Relaxed structures from a DFT study of these cases:
- bis(cyclopentadienyl)cobalt adsorbed on a full inhibitor layer of acetic acid (bound by AcOH + OH* → C2H3O2* + H2O; 3.4 per nm²) on amorphous SiO2 with 4.1 OH per nm²
- the reaction [C2H3O2]* + CoCp2 → C5H5* + [C2H3O2]Co(C5H5) (CoCp2 = bis(cyclopentadienyl)cobalt) at a full inhibitor layer of acetic acid (bound by AcOH + OH* → C2H3O2* + H2O; 3.4 per nm²) on amorphous SiO2 with 4.1 OH per nm²
- the reaction O-H* + CoCp2 → O-Co(C5H5)* + CpH (CoCp2 = bis(cyclopentadienyl)cobalt) at a full inhibitor layer of acetic acid (bound by AcOH + OH* → C2H3O2* + H2O; 3.4 per nm²) on amorphous SiO2 with 4.1 OH per nm²
- bis(cyclopentadienyl)cobalt adsorbed on a full inhibitor layer of acetic acid (bound by AcOH + OH* → C2H3O2* + H2O; 3.4 per nm²), less one molecule per cell, on amorphous SiO2 with 4.1 OH per nm²
- the reaction O-H* + CoCp2 → O-Co(C5H5)* + CpH (CoCp2 = bis(cyclopentadienyl)cobalt) at a full inhibitor layer of acetic acid (bound by AcOH + OH* → C2H3O2* + H2O; 3.4 per nm²), less one molecule per cell, on amorphous SiO2 with 4.1 OH per nm²
- the reaction [C2H3O2]* + CoCp2 → C5H5* + [C2H3O2]Co(C5H5) (CoCp2 = bis(cyclopentadienyl)cobalt) at a full inhibitor layer of acetic acid (bound by AcOH + OH* → C2H3O2* + H2O; 3.4 per nm²), less one molecule per cell, on amorphous SiO2 with 4.1 OH per nm²

They can include metastable forms and reference structures, such as a clean host or a free molecule. Learned potentials proposed many of the starting structures, and made any amorphous part.

A slab (C18CoH30O64Si29, net moment 1 μB), relaxed in r2SCAN+rVV10 with the first 34 atoms held:
142
Lattice="12.0481 0 0 -0.1842 12.0409 0 0 0 27.5" pbc="T T F"
H 6.495 8.504 6
H 1.397 2.37 6.221
H 5.891 4.253 6.189
H 11.44 11.547 6.235
O 0.269 11.591 6.618
O 0.771 2.226 6.933
O 8.161 3.645 7.092
H 10.633 4.226 7.212
Si 6.606 3.958 7.436
Si 6.571 8.685 7.449
Si 0.771 0.764 7.654
O 7.192 10.182 7.743
H 2.94 4.14 7.884
Si 9.444 3.98 8.027
O 5.941 2.668 8.148
O 7.549 7.546 8.092
O 5.076 8.57 8.086
O 2.237 0.405 8.21
O 6.488 5.182 8.481
O 9.145 0.083 8.704
O 11.695 0.874 8.784
O 9.067 5.368 8.81
O 3.884 10.753 8.875
O 9.703 2.679 8.951
Si 7.654 6.183 8.968
Si 7.948 10.878 9
Si 3.326 0.06 9.347
Si 10.2 1.178 9.301
Si 4.285 9.267 9.312
O 8.806 9.659 9.647
O 2.968 8.441 9.835
O 6.863 11.426 10.101
O 5.329 9.28 10.562
O 2.308 11.819 10.685
Si 3.007 4.297 9.334
O 3.004 5.891 9.478
O 4.476 1.163 9.665
Si 5.363 2.519 9.665
O 4.379 3.747 9.988
O 1.8 3.586 10.154
O 7.309 6.458 10.521
Si 2.852 7.025 10.589
O 6.55 2.658 10.786
O 10.333 1.077 10.902
Si 9.218 9.476 11.211
O 1.423 6.788 11.321
O 10.709 9.986 11.473
O 11.75 3.239 11.584
O 4.144 7.04 11.587
Si 1.324 3.303 11.682
O 9.02 7.961 11.725
Si 7.113 11.47 11.714
Si 10.49 2.303 11.946
O 9.071 3.155 11.862
Si 7.656 7.117 11.946
Si 4.963 8.417 11.918
O 7.927 0.866 12.028
Si 7.594 2.432 12.002
Si 2.011 0.283 12.139
O 8.207 10.368 12.09
O 1.987 1.914 12.22
O 0.324 11.811 12.331
O 6.42 8.026 12.489
O 1.739 4.56 12.645
Si 1.208 6.102 12.786
Si 11.456 10.573 12.783
O 5.897 11.278 12.771
O 3.981 9.257 12.88
O 7.885 5.995 13.073
O 0.313 9.335 13.29
O 2.745 11.607 13.267
O 10.747 1.762 13.429
O 11.754 6.07 13.403
O 7.09 2.797 13.503
H 9.235 3.885 13.584
O 1.968 7.166 13.766
O 10.41 11.187 13.868
Si 3.35 10.276 13.975
H 5.355 6.418 14.445
Si 1.157 8.462 14.369
Si 5.911 11.353 14.418
Si 10.281 0.626 14.494
O 9.231 4.251 14.482
Si 8.567 5.721 14.506
O 8.703 0.934 14.727
Si 7.39 1.871 14.828
O 6.156 0.835 14.903
O 9.717 6.808 14.851
H 6.014 8.003 14.914
O 2.283 9.486 14.911
O 7.18 10.416 14.916
Si 11.313 6.472 14.955
O 4.539 10.722 14.958
C 5.548 7.083 15.283
O 0.063 7.842 15.388
H 8.969 8.879 15.729
H 11.202 4.202 15.75
H 1.815 4.676 15.78
O 7.513 5.758 15.751
H 4.62 7.324 15.796
O 11.084 0.71 15.881
O 7.348 2.757 16.197
C 11.653 5.106 16.172
C 6.487 6.451 16.24
C 7.533 10.398 16.239
O 4.758 4.645 16.33
H 10.717 1.372 16.49
C 1.058 5.015 16.474
C 8.779 9.622 16.498
H 9.62 10.322 16.5
O 9.412 2.566 17.081
O 6.883 10.983 17.067
H 4.638 2.209 17.188
C 8.258 2.899 17.193
H 4.578 9.532 17.278
C 4.487 4.328 17.492
C 11.047 5.569 17.454
O 6.466 6.605 17.458
H 8.724 9.166 17.485
H 3.023 2.798 17.58
H 9.987 5.724 17.606
C 1.262 5.434 17.747
C 4.085 2.907 17.815
H 2.37 8.092 17.832
H 7.234 4.484 18.164
H 2.22 5.489 18.244
C 4.387 8.97 18.179
C -0.006 5.784 18.346
C 7.66 3.51 18.41
O 4.47 5.133 18.51
Co 4.893 6.974 18.501
C 3.23 8.223 18.471
H 6.835 2.887 18.758
H 4.219 2.678 18.871
H 8.416 3.607 19.182
C 5.295 8.844 19.289
H 6.278 9.287 19.336
H 11.916 6.152 19.356
C 3.427 7.61 19.756
H 2.747 6.925 20.239
C 4.683 8.04 20.278
H 5.115 7.741 21.22

A slab (C11H22O62Si29), relaxed in r2SCAN+rVV10 with the first 34 atoms held:
124
Lattice="12.0481 0 0 -0.1842 12.0409 0 0 0 27.5" pbc="T T F"
H 6.495 8.504 6
H 1.397 2.37 6.221
H 5.891 4.253 6.189
H 11.44 11.547 6.235
O 0.269 11.591 6.618
O 0.771 2.226 6.933
O 8.161 3.645 7.092
H 10.633 4.226 7.212
Si 6.606 3.958 7.436
Si 6.571 8.685 7.449
Si 0.771 0.764 7.654
O 7.192 10.182 7.743
H 2.94 4.14 7.884
Si 9.444 3.98 8.027
O 5.941 2.668 8.148
O 7.549 7.546 8.092
O 5.076 8.57 8.086
O 2.237 0.405 8.21
O 6.488 5.182 8.481
O 9.145 0.083 8.704
O 11.695 0.874 8.784
O 9.067 5.368 8.81
O 3.884 10.753 8.875
O 9.703 2.679 8.951
Si 7.654 6.183 8.968
Si 7.948 10.878 9
Si 3.326 0.06 9.347
Si 10.2 1.178 9.301
Si 4.285 9.267 9.312
O 8.806 9.659 9.647
O 2.968 8.441 9.835
O 6.863 11.426 10.101
O 5.329 9.28 10.562
O 2.308 11.819 10.685
Si 3.008 4.3 9.33
O 3.008 5.894 9.475
O 4.475 1.164 9.665
Si 5.36 2.52 9.661
O 4.376 3.747 9.99
O 1.798 3.589 10.144
O 7.313 6.468 10.519
Si 2.843 7.026 10.586
O 6.552 2.667 10.77
O 10.328 1.078 10.903
Si 9.215 9.494 11.213
O 1.401 6.786 11.294
O 10.697 10.027 11.477
O 11.749 3.241 11.569
O 4.131 7.04 11.59
Si 1.321 3.307 11.67
O 9.024 7.979 11.726
Si 7.103 11.474 11.715
Si 10.488 2.31 11.94
O 9.07 3.158 11.854
Si 7.675 7.114 11.948
Si 4.968 8.409 11.924
O 7.91 0.874 12.032
Si 7.593 2.443 11.987
Si 2.013 0.291 12.138
O 8.196 10.374 12.094
O 1.997 1.925 12.215
O 0.32 11.838 12.337
O 6.41 7.974 12.517
O 1.728 4.572 12.631
Si 1.175 6.112 12.763
Si 11.441 10.608 12.791
O 5.882 11.271 12.759
O 3.988 9.256 12.883
O 7.985 5.972 13.033
O 0.283 9.361 13.296
O 2.745 11.609 13.26
O 10.75 1.79 13.429
O 11.724 6.069 13.39
O 7.065 2.829 13.475
H 9.249 3.858 13.639
H 5.694 5.507 13.71
O 1.941 7.186 13.726
O 10.402 11.23 13.881
Si 3.35 10.277 13.973
Si 1.138 8.476 14.356
Si 5.898 11.363 14.407
Si 10.265 0.671 14.505
O 9.201 4.221 14.534
Si 8.552 5.706 14.522
O 8.686 0.992 14.713
C 5.205 5.37 14.67
H 4.268 5.926 14.708
O 6.122 0.863 14.845
Si 7.357 1.895 14.801
H 4.965 4.31 14.783
O 9.72 6.743 14.949
O 2.27 9.492 14.894
O 7.156 10.441 14.932
Si 11.324 6.45 14.964
O 4.528 10.739 14.958
H 1.764 4.494 15.271
O 0.051 7.839 15.369
O 7.397 5.878 15.657
H 9.438 9.533 15.717
C 6.045 5.77 15.844
O 11.04 0.779 15.904
H 11.21 4.21 15.886
O 7.239 2.818 16.146
C 1.23 4.944 16.097
C 11.8 5.091 16.155
C 7.617 10.512 16.224
H 8.225 8.499 16.445
H 10.623 1.392 16.529
C 8.671 9.495 16.491
O 5.603 5.981 16.937
O 7.184 11.317 17.004
O 9.243 2.57 17.154
C 8.095 2.931 17.203
C 1.767 5.462 17.23
H 2.823 5.533 17.456
C 11.554 5.662 17.506
H 9.104 9.66 17.472
H 10.572 5.882 17.902
H 7.106 4.568 18.121
C 0.701 5.906 18.098
C 7.435 3.559 18.379
H 6.537 2.994 18.634
H 0.845 6.364 19.066
H 8.123 3.582 19.218

A molecule (C7CoH8O2, net moment 1 μB), relaxed in r2SCAN+rVV10:
18
C7CoH8O2
C -0.739 -1.153 -3.195
C -0.424 -0.668 -1.823
O -1.012 0.348 -1.329
O 0.45 -1.234 -1.092
H -1.819 -1.229 -3.318
H -0.263 -2.111 -3.382
H -0.381 -0.42 -3.92
Co 0.107 0.134 0.245
C 0.206 -0.482 2.216
C 1.464 0.051 1.766
C 1.27 1.408 1.398
C -0.115 1.693 1.542
C -0.764 0.528 2.081
H 0.032 -1.496 2.539
H 2.392 -0.496 1.706
H 2.02 2.077 1.007
H -0.603 2.619 1.279
H -1.82 0.431 2.28

A molecule (C7CoH8O2, net moment 1 μB), relaxed in r2SCAN+rVV10:
18
C7CoH8O2
C -1.875 -1.771 -2.329
C -1.039 -1.039 -1.34
O -0.32 -0.044 -1.678
O -1.026 -1.36 -0.108
H -2.876 -1.333 -2.326
H -1.965 -2.818 -2.046
H -1.459 -1.669 -3.329
Co 0.229 0.095 0.181
C 1.014 0.064 2.065
C 2.053 0.342 1.138
C 1.678 1.509 0.419
C 0.441 2.001 0.962
C 0.031 1.11 1.972
H 0.959 -0.792 2.72
H 2.927 -0.264 0.959
H 2.22 1.946 -0.405
H -0.103 2.863 0.61
H -0.888 1.162 2.534
